Relaxed structures: Ti3Nb3Si4

In Ti3Nb3Si4, one Ti atom in 9 (6-fold site) was replaced by Mn or Hf. All runs used one cell of 30 atoms, in which the atoms and the lattice relaxed.

Ti3Nb3Si4 (Amm2), relaxed in PBEsol:
{"group": "Amm2", "cell": {"a": 3.444, "b": 9.405, "c": 9.363}, "sites": [["Nb", "2b", 0.5, 0, 0.3429], ["Nb", "4e", 0.5, 0.1717, 0.6711], ["Si", "2a", 0, 0, 0.5445], ["Si", "2a", 0, 0, 0.8026], ["Si", "4d", 0, 0.1264, 0.1682], ["Ti", "2b", 0.5, 0, 0.0003], ["Ti", "4d", 0, 0.2498, 0.4204]]}

Mn substituting for Ti (6-fold site) in Ti3Nb3Si4 (Amm2), 1 in 9, spin-polarized, relaxed in PBEsol:
30
Lattice="3.4375 4.7021 -4.6489 3.4375 -4.7021 -4.6489 -6.8726 -4.7021 -4.6471" pbc="T T T"
Si 1.735 -3.523 -12.405
Nb 0.008 -4.702 -10.771
Ti -1.706 -7.042 -10.04
Ti -1.706 -2.362 -10.04
Ti 1.711 -2.362 -10.046
Mn -0.004 0 -9.199
Si -1.717 -4.702 -8.876
Si 1.726 -4.702 -8.888
Si -1.702 -1.18 -7.756
Si 1.709 -1.187 -7.764
Si 1.709 1.187 -7.764
Nb -3.43 -6.333 -7.722
Nb -0.005 -6.314 -7.697
Nb -3.43 -3.071 -7.722
Nb -0.005 -3.091 -7.697
Nb 3.444 -3.09 -7.697
Si 5.151 -1.184 -7.744
Si 5.151 1.184 -7.744
Si 1.721 -4.702 -6.483
Si -5.085 -4.702 -6.427
Si -1.791 -4.702 -6.426
Nb 0.007 0 -6.124
Nb 3.426 0 -6.119
Ti -1.727 -2.34 -5.398
Ti 1.717 -2.344 -5.396
Ti 1.717 2.344 -5.396
Ti -0.003 -4.702 -4.661
Si 1.717 0 -4.222
Nb 0.006 -1.612 -3.048
Ti 0.002 0 -0.007

Mn substituting for Ti (6-fold site) in Ti3Nb3Si4 (Amm2), 1 in 9, spin-polarized, relaxed in r2SCAN (doubtful):
30
Lattice="3.4741 4.7229 -4.6826 3.4741 -4.7229 -4.6826 -6.947 -4.7229 -4.6817" pbc="T T T"
Si 1.738 -3.537 -12.481
Nb 0.004 -4.723 -10.841
Ti -1.731 -7.08 -10.112
Ti -1.731 -2.366 -10.112
Ti 1.731 -2.366 -10.114
Mn -0.003 0 -9.293
Si -1.737 -4.723 -8.938
Si 1.742 -4.723 -8.949
Nb -3.472 -6.357 -7.776
Nb -0.002 -6.347 -7.758
Nb -3.472 -3.089 -7.776
Nb -0.002 -3.099 -7.758
Nb 3.48 -3.104 -7.761
Si -1.736 -1.186 -7.798
Si 1.741 -1.191 -7.807
Si 5.207 -1.186 -7.795
Si 1.741 1.191 -7.807
Si 5.207 1.186 -7.795
Si -5.167 -4.723 -6.502
Si -1.786 -4.723 -6.502
Si 1.74 -4.723 -6.541
Nb 0.006 0 -6.166
Nb 3.466 0 -6.156
Ti -1.743 -2.357 -5.431
Ti 1.738 -2.357 -5.432
Ti 1.738 2.357 -5.432
Ti -0.002 -4.723 -4.696
Si 1.736 0 -4.254
Nb 0.005 -1.619 -3.078
Ti 0.001 0 -0.006

Hf substituting for Ti (6-fold site) in Ti3Nb3Si4 (Amm2), 1 in 9, relaxed in PBEsol:
30
Lattice="3.4626 4.7032 -4.702 3.4626 -4.7032 -4.702 -6.926 -4.7032 -4.7026" pbc="T T T"
Si 1.7 -3.503 -12.5
Nb -0.008 -4.703 -10.871
Ti -1.754 -7.052 -10.151
Ti -1.754 -2.354 -10.151
Ti 1.752 -2.353 -10.149
Ti 3.473 0 -9.398
Ti 6.916 0 -9.397
Si -1.732 -4.703 -8.99
Si 1.729 -4.703 -8.989
Nb -3.47 -6.307 -7.793
Nb 0.007 -6.327 -7.809
Nb -3.47 -3.099 -7.793
Nb 0.007 -3.08 -7.809
Nb 3.462 -3.09 -7.808
Si -1.762 -1.2 -7.798
Si 1.759 -1.195 -7.797
Si 5.196 -1.192 -7.817
Si 1.759 1.195 -7.797
Si 5.196 1.192 -7.817
Si -5.249 -4.703 -6.594
Si -1.675 -4.703 -6.594
Si 1.73 -4.703 -6.566
Nb 0 0 -6.176
Nb 3.47 0 -6.173
Ti -1.71 -2.35 -5.447
Ti 1.733 -2.354 -5.446
Ti 1.733 2.354 -5.446
Hf -3.465 -4.703 -4.723
Si 1.732 0 -4.297
Nb -0.001 -1.614 -3.106

Hf substituting for Ti (6-fold site) in Ti3Nb3Si4 (Amm2), 1 in 9, relaxed in r2SCAN:
30
Lattice="3.4907 4.7256 -4.7225 3.4907 -4.7256 -4.7225 -6.9822 -4.7256 -4.7231" pbc="T T T"
Si 1.715 -3.526 -12.554
Nb -0.008 -4.726 -10.917
Ti -1.769 -7.086 -10.195
Ti -1.769 -2.366 -10.195
Ti 1.767 -2.364 -10.193
Ti 3.5 0 -9.44
Ti 6.973 0 -9.439
Si -1.746 -4.726 -9.024
Si 1.743 -4.726 -9.022
Si 5.238 -1.192 -7.851
Si 5.238 1.192 -7.851
Nb 0.007 -6.358 -7.843
Nb -3.498 -6.34 -7.828
Nb -3.498 -3.111 -7.828
Nb 0.007 -3.093 -7.843
Nb 3.49 -3.102 -7.842
Si -1.776 -1.2 -7.832
Si 1.772 -1.196 -7.831
Si 1.772 1.196 -7.831
Si -5.289 -4.726 -6.63
Si -1.692 -4.726 -6.63
Si 1.745 -4.726 -6.602
Nb 0 0 -6.201
Nb 3.497 0 -6.198
Ti -1.724 -2.361 -5.47
Ti 1.747 -2.366 -5.469
Ti 1.747 2.366 -5.469
Hf -3.493 -4.726 -4.743
Si 1.746 0 -4.31
Nb -0.001 -1.623 -3.119
